Relaxed structures from a DFT study of these cases:
- bis(ethylbenzene)molybdenum adsorbed on a full inhibitor layer of butanal (bound by butanal → C4H7O* + ½ H2; 5.9 per nm²) on bare Mo(110)
- the reaction Mo(PhEt)2 → C16H19Mo* + H* (by C-H scission; Mo(PhEt)2 = bis(ethylbenzene)molybdenum) at a full inhibitor layer of butanal (bound by butanal → C4H7O* + ½ H2; 5.9 per nm²) on bare Mo(110)
- the reaction [C4H7O]* + Mo(PhEt)2 → [C4H7O]Mo(PhEt)* + PhEt (Mo(PhEt)2 = bis(ethylbenzene)molybdenum) at a full inhibitor layer of butanal (bound by butanal → C4H7O* + ½ H2; 5.9 per nm²) on bare Mo(110)
- the reaction Mo(PhEt)2 → Mo(PhEt)* + PhEt* (Mo(PhEt)2 = bis(ethylbenzene)molybdenum) at a full inhibitor layer of butanal (bound by butanal → C4H7O* + ½ H2; 5.9 per nm²) on bare Mo(110)
- bis(ethylbenzene)molybdenum adsorbed on a full inhibitor layer of butanal (bound by butanal → C4H7O* + ½ H2; 5.9 per nm²), less one molecule per cell, on bare Mo(110)
- the reaction Mo(PhEt)2 → C16H19Mo* + H* (by C-H scission; Mo(PhEt)2 = bis(ethylbenzene)molybdenum) at a full inhibitor layer of butanal (bound by butanal → C4H7O* + ½ H2; 5.9 per nm²), less one molecule per cell, on bare Mo(110)
- the reaction [C4H7O]* + Mo(PhEt)2 → [C4H7O]Mo(PhEt)* + PhEt (Mo(PhEt)2 = bis(ethylbenzene)molybdenum) at a full inhibitor layer of butanal (bound by butanal → C4H7O* + ½ H2; 5.9 per nm²), less one molecule per cell, on bare Mo(110)
- the reaction Mo(PhEt)2 → Mo(PhEt)* + PhEt* (Mo(PhEt)2 = bis(ethylbenzene)molybdenum) at a full inhibitor layer of butanal (bound by butanal → C4H7O* + ½ H2; 5.9 per nm²), less one molecule per cell, on bare Mo(110)

They can include metastable forms and reference structures, such as a clean host or a free molecule. Learned potentials proposed many of the starting structures, and made any amorphous part.

A slab (C40H66Mo89O8), relaxed in r2SCAN+rVV10 with the first 44 atoms held:
203
Lattice="12.9631 0 0 -6.1003 11.8623 0 0 0 32.5" pbc="T T F"
Mo 6.482 0 6
Mo 9.15 0.539 6
Mo 11.819 1.078 6
Mo 1.525 1.618 6
Mo 4.194 2.157 6
Mo 6.863 2.696 6
Mo 9.532 3.235 6
Mo -0.762 3.774 6
Mo 1.906 4.314 6
Mo 4.575 4.853 6
Mo 7.244 5.392 6
Mo -3.05 5.931 6
Mo -0.381 6.47 6
Mo 2.288 7.01 6
Mo 4.957 7.549 6
Mo 7.625 8.088 6
Mo -2.669 8.627 6
Mo 0 9.166 6
Mo 2.669 9.706 6
Mo 5.338 10.245 6
Mo -4.957 10.784 6
Mo -2.288 11.323 6
Mo 0 0 8.223
Mo 2.669 0.539 8.223
Mo 5.338 1.078 8.223
Mo 8.007 1.618 8.223
Mo 10.676 2.157 8.223
Mo 0.381 2.696 8.223
Mo 3.05 3.235 8.223
Mo 5.719 3.774 8.223
Mo 8.388 4.314 8.223
Mo -1.906 4.853 8.223
Mo 0.763 5.392 8.223
Mo 3.431 5.931 8.223
Mo 6.1 6.47 8.223
Mo 8.769 7.01 8.223
Mo -1.525 7.549 8.223
Mo 1.144 8.088 8.223
Mo 3.813 8.627 8.223
Mo 6.482 9.166 8.223
Mo -3.813 9.706 8.223
Mo -1.144 10.245 8.223
Mo 1.525 10.784 8.223
Mo 4.194 11.323 8.223
Mo 4.178 2.18 10.448
Mo 9.529 3.258 10.412
Mo 9.899 5.892 10.439
Mo -0.003 9.183 10.404
Mo 5.32 10.247 10.429
Mo -4.952 10.77 10.416
Mo 0.369 11.856 10.442
Mo 9.132 0.521 10.489
Mo 11.821 1.07 10.469
Mo 1.535 1.595 10.455
Mo 6.882 2.702 10.472
Mo -0.756 3.761 10.487
Mo 1.904 4.314 10.51
Mo 4.602 4.844 10.463
Mo 7.252 5.4 10.456
Mo -0.389 6.448 10.472
Mo 2.291 7.005 10.45
Mo 4.946 7.55 10.466
Mo 7.634 8.089 10.457
Mo -2.653 8.616 10.454
Mo 2.673 9.709 10.478
Mo -2.303 11.316 10.46
Mo 8.004 1.685 12.537
Mo 10.616 2.144 12.543
Mo -1.532 7.529 12.526
Mo -0.02 0.054 12.612
Mo 2.69 0.524 12.579
Mo 5.285 1.086 12.631
Mo 2.986 3.191 12.633
Mo 5.708 3.845 12.632
Mo -1.931 4.733 12.634
Mo 3.467 5.936 12.65
Mo 6.172 6.553 12.626
Mo 8.803 6.94 12.612
Mo 1.101 8.035 12.559
Mo 6.507 9.125 12.591
Mo -1.15 10.22 12.587
Mo 0.725 5.392 12.694
Mo 3.805 8.562 12.659
Mo -3.831 9.633 12.68
Mo 1.511 10.717 12.687
Mo 4.229 11.332 12.745
Mo 0.455 2.65 12.769
Mo 8.339 4.336 12.771
O 7.115 0.494 14.043
O 4.084 4.314 14.093
O -0.357 4.264 14.202
O 10.46 0.891 14.299
O 3.358 7.284 14.326
O -3.921 8.307 14.321
O 2.99 10.497 14.315
C 11.652 0.219 14.512
C 7.823 8.929 14.549
H -0.674 10.59 14.519
C -1.171 11.63 14.527
C -0.118 1.076 14.648
C 0.97 6.949 14.576
C 2.112 7.819 14.599
C 6.606 8.104 14.584
C 5.924 0.785 14.684
H 6.903 7.032 14.686
H -0.522 2.094 14.779
H 1.311 5.907 14.765
H -3.299 11.575 14.841
C 7.909 3.912 15.043
H -0.583 8.351 15.031
H 8.557 1.848 15.202
H -1.061 6.675 15.224
H 9.855 2.995 15.308
H 6.867 3.693 15.307
H 2.154 8.637 15.308
H 7.899 9.716 15.302
H 5.474 11.288 15.256
C 4.397 4.437 15.415
C -0.236 7.376 15.402
H 5.044 9.367 15.378
C -2.369 11.69 15.434
H 5.98 1.503 15.498
C -0.051 4.185 15.539
C 8.823 2.818 15.62
H 5.14 5.211 15.607
C 8.286 5.166 15.647
H 9.327 5.504 15.55
C 2.925 10.838 15.624
H 0.999 3.957 15.716
H 4.854 7.688 15.719
C 5.602 8.475 15.669
H -4.982 11.603 15.806
C 0.704 0.746 15.888
H 3.688 0.819 15.893
H 1.559 1.426 15.938
H 0.894 10.45 16.019
H 3.152 2.923 16.121
H -2.428 9.61 16.055
H 3.859 11.189 16.054
H -1.965 4.563 16.25
C 3.894 3.676 16.385
C 1.853 10.768 16.421
C -0.937 4.343 16.519
O 7.549 5.82 16.452
C -2.373 10.605 16.507
C 0.045 7.498 16.895
C 8.764 2.73 17.142
H 0.762 8.295 17.084
H 7.319 8.647 17.058
C 6.204 8.698 17.062
H -1.464 10.662 17.113
H 12.09 0.054 17.225
C -0.11 0.833 17.181
H -3.231 10.719 17.176
H -0.626 1.79 17.251
H 0.467 6.574 17.288
H 9.385 1.908 17.506
H 7.74 2.565 17.491
H -0.87 7.725 17.45
H 5.998 9.69 17.469
H 9.115 3.654 17.607
H 5.466 1.888 17.792
C 4.358 3.761 17.805
H 5.739 8.017 17.823
H 1.203 3.084 17.916
H 5.237 4.415 17.86
H 1.48 4.82 17.902
C 1.914 11.195 17.855
H 7.366 0.206 18
C -0.617 4.276 17.978
H 0.529 0.715 18.062
H 2.93 11.539 18.074
Mo 7.404 6.844 18.213
C 0.846 4.034 18.318
H 3.807 1.736 18.369
C 4.689 2.383 18.379
H -1.243 3.505 18.448
H 3.59 4.223 18.435
H -0.94 5.215 18.443
H 0.477 9.813 18.733
H 2.144 9.24 18.783
H 9.865 5.361 18.909
C 1.513 10.127 18.872
H -2.93 7.861 19.103
H -4.23 9.973 19.175
C 9.039 5.923 19.326
H 5.038 2.457 19.411
H 0.992 4.018 19.399
C 9.132 7.349 19.426
H 7.727 4.195 19.529
C 7.832 5.261 19.684
C 8.034 8.109 19.933
H 7.131 10.044 19.894
H 1.608 10.513 19.889
C -4.834 9.607 20.013
C 6.713 6.027 20.125
H 5.768 5.539 20.333
C 6.837 7.436 20.298
H 5.971 8.015 20.596
C -4.219 10.077 21.331
H -4.158 11.166 21.373
H -3.212 9.674 21.451
H -4.816 9.736 22.179

A slab (C40H66Mo89O8, net moment 1 μB), relaxed in r2SCAN+rVV10 with the first 44 atoms held:
203
Lattice="12.9631 0 0 -6.1003 11.8623 0 0 0 32.5" pbc="T T F"
Mo 6.482 0 6
Mo 9.15 0.539 6
Mo 11.819 1.078 6
Mo 1.525 1.618 6
Mo 4.194 2.157 6
Mo 6.863 2.696 6
Mo 9.532 3.235 6
Mo -0.762 3.774 6
Mo 1.906 4.314 6
Mo 4.575 4.853 6
Mo 7.244 5.392 6
Mo -3.05 5.931 6
Mo -0.381 6.47 6
Mo 2.288 7.01 6
Mo 4.957 7.549 6
Mo 7.625 8.088 6
Mo -2.669 8.627 6
Mo 0 9.166 6
Mo 2.669 9.706 6
Mo 5.338 10.245 6
Mo -4.957 10.784 6
Mo -2.288 11.323 6
Mo 0 0 8.223
Mo 2.669 0.539 8.223
Mo 5.338 1.078 8.223
Mo 8.007 1.618 8.223
Mo 10.676 2.157 8.223
Mo 0.381 2.696 8.223
Mo 3.05 3.235 8.223
Mo 5.719 3.774 8.223
Mo 8.388 4.314 8.223
Mo -1.906 4.853 8.223
Mo 0.763 5.392 8.223
Mo 3.431 5.931 8.223
Mo 6.1 6.47 8.223
Mo 8.769 7.01 8.223
Mo -1.525 7.549 8.223
Mo 1.144 8.088 8.223
Mo 3.813 8.627 8.223
Mo 6.482 9.166 8.223
Mo -3.813 9.706 8.223
Mo -1.144 10.245 8.223
Mo 1.525 10.784 8.223
Mo 4.194 11.323 8.223
Mo 4.175 2.18 10.442
Mo 9.522 3.256 10.415
Mo 9.898 5.897 10.446
Mo -0.002 9.182 10.404
Mo 5.322 10.24 10.429
Mo -4.951 10.768 10.416
Mo 0.37 11.855 10.446
Mo 9.131 0.518 10.486
Mo 11.822 1.071 10.465
Mo 1.534 1.596 10.453
Mo 6.885 2.699 10.468
Mo -0.758 3.762 10.486
Mo 1.906 4.316 10.512
Mo 4.607 4.844 10.456
Mo 7.257 5.411 10.459
Mo -0.391 6.451 10.466
Mo 2.297 7.001 10.455
Mo 4.949 7.549 10.469
Mo 7.634 8.092 10.47
Mo -2.661 8.614 10.464
Mo 2.676 9.705 10.478
Mo -2.305 11.311 10.455
Mo 8.003 1.668 12.549
Mo 10.606 2.148 12.527
Mo -1.531 7.524 12.534
Mo 1.092 8.03 12.55
Mo -0.025 0.057 12.609
Mo 2.694 0.518 12.574
Mo 5.278 1.096 12.603
Mo 2.98 3.198 12.628
Mo 5.7 3.85 12.629
Mo -1.9 4.741 12.615
Mo 6.142 6.553 12.625
Mo 6.513 9.131 12.594
Mo -1.146 10.223 12.588
Mo 0.718 5.38 12.693
Mo 3.471 5.952 12.663
Mo 8.841 6.881 12.702
Mo 3.786 8.574 12.688
Mo -3.83 9.619 12.68
Mo 1.509 10.711 12.681
Mo 4.25 11.318 12.726
Mo 0.457 2.642 12.769
Mo 8.324 4.344 12.77
O 7.168 0.462 14.065
O 4.087 4.316 14.097
O -0.343 4.244 14.222
O 10.426 0.886 14.27
O 3.282 7.279 14.344
O -3.916 8.319 14.327
O 3.041 10.409 14.277
C 11.626 0.237 14.496
H -0.691 10.605 14.521
C -1.156 11.66 14.502
C -0.151 1.104 14.634
C 0.899 6.923 14.56
C 2.027 7.809 14.603
C 6.584 8.097 14.576
C 7.818 8.898 14.576
C 5.962 0.793 14.654
H 1.27 5.89 14.749
H 6.822 7.011 14.699
H -0.563 2.111 14.792
H -3.29 11.645 14.782
H -0.747 8.244 14.947
C 8.042 3.841 14.957
C 8.693 5.143 15.071
H 9.78 5.109 15.17
H -1.111 6.547 15.22
H 8.445 1.723 15.322
H 7.005 3.907 15.302
H 2.055 8.617 15.323
H 7.879 9.674 15.342
H 5.45 11.326 15.254
H 9.832 2.762 15.401
C 4.447 4.428 15.406
C -0.335 7.307 15.362
C -2.365 11.775 15.383
H 6.012 1.526 15.456
C 0.008 4.154 15.546
H 4.625 8.165 15.494
H 5.196 5.203 15.575
H 5.553 9.641 15.613
C 2.981 10.732 15.594
C 8.773 2.706 15.658
H 1.075 3.986 15.686
C 5.624 8.554 15.665
H -4.945 11.63 15.701
C 0.699 0.746 15.847
H 3.7 0.921 15.801
H 1.524 1.461 15.915
O 8.162 6.046 15.994
H 0.921 10.49 15.956
H 3.93 11.006 16.043
H 3.209 2.927 16.14
H -2.477 9.723 16.086
C 3.971 3.664 16.387
H -1.903 4.377 16.357
C 1.894 10.738 16.372
C -2.408 10.736 16.496
C -0.848 4.225 16.565
C -0.081 7.523 16.849
H 0.619 8.342 17.006
C 6.075 8.17 17.064
H -1.504 10.8 17.111
H -3.268 10.898 17.148
C -0.087 0.722 17.161
H -0.729 1.599 17.247
C 8.626 2.786 17.169
H 5.979 7.081 17.213
H 7.111 8.502 17.243
H 6.136 11.7 17.228
H 0.345 6.628 17.305
H -1.014 7.767 17.364
H 7.582 2.663 17.476
H 8.954 3.762 17.528
H 9.221 2.016 17.669
H 5.433 1.77 17.77
H 1.397 3.032 17.847
C 4.474 3.725 17.795
H 5.401 4.311 17.823
H 1.61 4.779 17.839
H 5.458 8.631 17.839
C 1.957 11.168 17.804
H 7.469 0.224 17.925
Mo 8.171 6.415 17.891
H 0.585 0.699 18.024
C -0.457 4.149 18.006
H 2.99 11.441 18.045
C 1.026 3.965 18.276
H 3.783 1.753 18.386
C 4.713 2.329 18.371
H 3.758 4.248 18.44
H -1.023 3.342 18.49
H -0.802 5.065 18.502
H 0.4 9.897 18.645
H -2.682 9.24 18.748
H 2.021 9.21 18.753
C 1.452 10.14 18.817
H -2.095 6.866 19.053
H -4.293 9.85 19.09
H 10.032 4.507 19.194
H 1.223 3.943 19.349
C -3.133 6.67 19.293
H 5.09 2.38 19.395
C 9.358 5.329 19.392
C 8.938 7.773 19.49
C -3.51 9.18 19.46
H 7.594 4.058 19.571
C 7.97 5.071 19.601
C 7.08 6.165 19.815
C 7.582 7.491 19.811
H 1.54 10.526 19.834
H 6.02 5.983 19.935
H 6.885 8.319 19.87
C -3.038 9.652 20.836
H -2.657 10.674 20.791
H -2.242 9.007 21.212
H -3.857 9.624 21.558
